Relaxed surfaces of Se3Ge4Te (P3m1)

Miller indices refer to the conventional cell with roughly a = 3.8 Å, c = 16.3 Å. A slab's termination, or an adsorbate's site, needn't be the most stable one. Unless it was free, the lattice is the bulk crystal's, which may come from another functional.

A (0001) slab (4 Ge, 3 Se and 1 Te atoms), relaxed in r2SCAN with the first 4 atoms held:
8
Lattice="3.8381 0 0 -1.9191 3.3239 0 0 0 27.0535" pbc="T T F"
Ge 0 0 10.415
Se 1.919 1.108 11.725
Se 0 2.216 15.138
Ge 1.919 1.108 16.435
Se 1.919 1.108 7.152
Ge 0 2.216 8.461
Ge 0 0 18.357
Te 0 2.216 19.899

A (11-20) slab (24 Ge, 18 Se and 6 Te atoms), relaxed in r2SCAN:
48
Lattice="6.6478 0 0 0 16.4279 0 0 0 23.8553" pbc="T T F"
Te 2.345 4.61 6.711
Ge 0.28 3.043 7.218
Se 4.489 8.421 7.282
Se 4.355 13.032 7.265
Se 2.137 16.393 7.318
Ge 4.116 1.359 7.368
Ge 2.535 9.85 7.424
Ge 6.318 11.626 7.431
Ge 3.401 3.46 8.794
Te 5.678 4.842 8.864
Ge 1.017 1.256 9
Ge 5.621 9.63 9.006
Ge 3.228 11.85 9.009
Se 1.18 8.433 9.116
Se 1.015 13.045 9.128
Se 5.467 0.059 9.175
Ge 0.029 3.398 10.945
Te 2.304 4.862 10.856
Se 2.176 0.172 10.975
Ge 4.419 1.47 10.992
Se 4.478 8.477 10.953
Ge 2.228 9.769 10.993
Ge 6.616 11.704 10.994
Se 4.371 12.995 10.954
Se 5.5 0.172 12.881
Ge 1.095 1.47 12.863
Ge 3.353 3.398 12.911
Se 1.154 8.477 12.902
Ge 5.552 9.769 12.863
Ge 3.292 11.704 12.861
Se 1.047 12.995 12.901
Te 5.628 4.862 13
Se 2.143 0.059 14.68
Se 4.504 8.433 14.739
Se 4.339 13.045 14.727
Ge 2.297 9.63 14.849
Ge 6.552 11.85 14.846
Ge 4.34 1.256 14.855
Te 2.354 4.842 14.991
Ge 0.077 3.46 15.061
Ge 5.859 9.85 16.431
Ge 2.994 11.626 16.424
Ge 0.792 1.359 16.487
Se 5.46 16.393 16.537
Ge 3.604 3.043 16.637
Se 1.165 8.421 16.573
Se 1.031 13.032 16.59
Te 5.669 4.61 17.144

A (10-11) slab (16 Ge, 12 Se and 4 Te atoms), relaxed in r2SCAN with the first 12 atoms held:
32
Lattice="3.8381 0 0 1.9191 16.7608 0 0 0 26.7043" pbc="T T F"
Se 1.919 7.182 11.213
Ge 3.838 1.886 11.272
Se 3.838 15.25 11.715
Se 1.919 11.685 12.124
Te 1.919 3.18 12.664
Ge 3.838 10.182 12.951
Ge 1.919 16.301 13.059
Ge 1.919 8.03 13.646
Ge 1.919 1.227 14.53
Se 3.838 6.523 14.471
Se 1.919 14.591 14.973
Se 3.838 11.026 15.382
Ge 1.919 9.591 7.566
Ge 1.919 1.946 8.029
Se 3.838 7.985 8.086
Se 1.919 15.557 8.538
Se 3.838 12.442 8.973
Te 3.838 3.519 9.098
Ge 3.838 16.641 9.609
Ge 1.919 11.096 9.671
Ge 3.838 8.708 10.482
Te 3.838 2.42 16.042
Ge 1.919 9.497 16.104
Ge 3.838 15.683 16.261
Ge 3.838 7.07 16.925
Se 1.919 5.694 17.587
Ge 3.838 0.707 18.146
Se 3.838 13.986 18.117
Se 1.919 10.172 18.523
Ge 3.838 8.568 19.043
Ge 1.919 15.174 19.323
Te 1.919 1.731 19.585

A (10-10) slab (16 Ge, 12 Se and 4 Te atoms), relaxed in r2SCAN with the first 14 atoms held:
32
Lattice="3.8381 0 0 0 16.4279 0 0 0 27.5556" pbc="T T F"
Se 0 0.028 11.562
Te 0 4.814 11.562
Ge 0 9.762 11.562
Ge 1.919 1.325 12.67
Se 1.919 8.448 12.67
Se 1.919 13.043 12.67
Ge 0 3.269 13.778
Ge 0 11.733 13.778
Se 1.919 0.028 14.886
Te 1.919 4.814 14.886
Ge 1.919 9.762 14.886
Ge 0 1.325 15.994
Se 0 8.448 15.994
Se 0 13.043 15.994
Ge 0 2.655 7.253
Te 1.919 4.407 7.989
Se 1.919 16.098 8.393
Ge 1.919 10.079 8.586
Ge 0 0.953 9.215
Se 0 8.574 9.373
Se 0 13.126 9.421
Ge 1.919 11.955 10.389
Ge 1.919 3.254 10.453
Ge 1.919 11.684 17
Ge 1.919 3.564 17.323
Se 0 0.128 18.18
Ge 0 9.48 18.284
Te 0 4.857 18.527
Ge 1.919 1.61 19.022
Se 1.919 8.277 19.22
Se 1.919 12.835 19.232
Ge 0 11.368 20.062
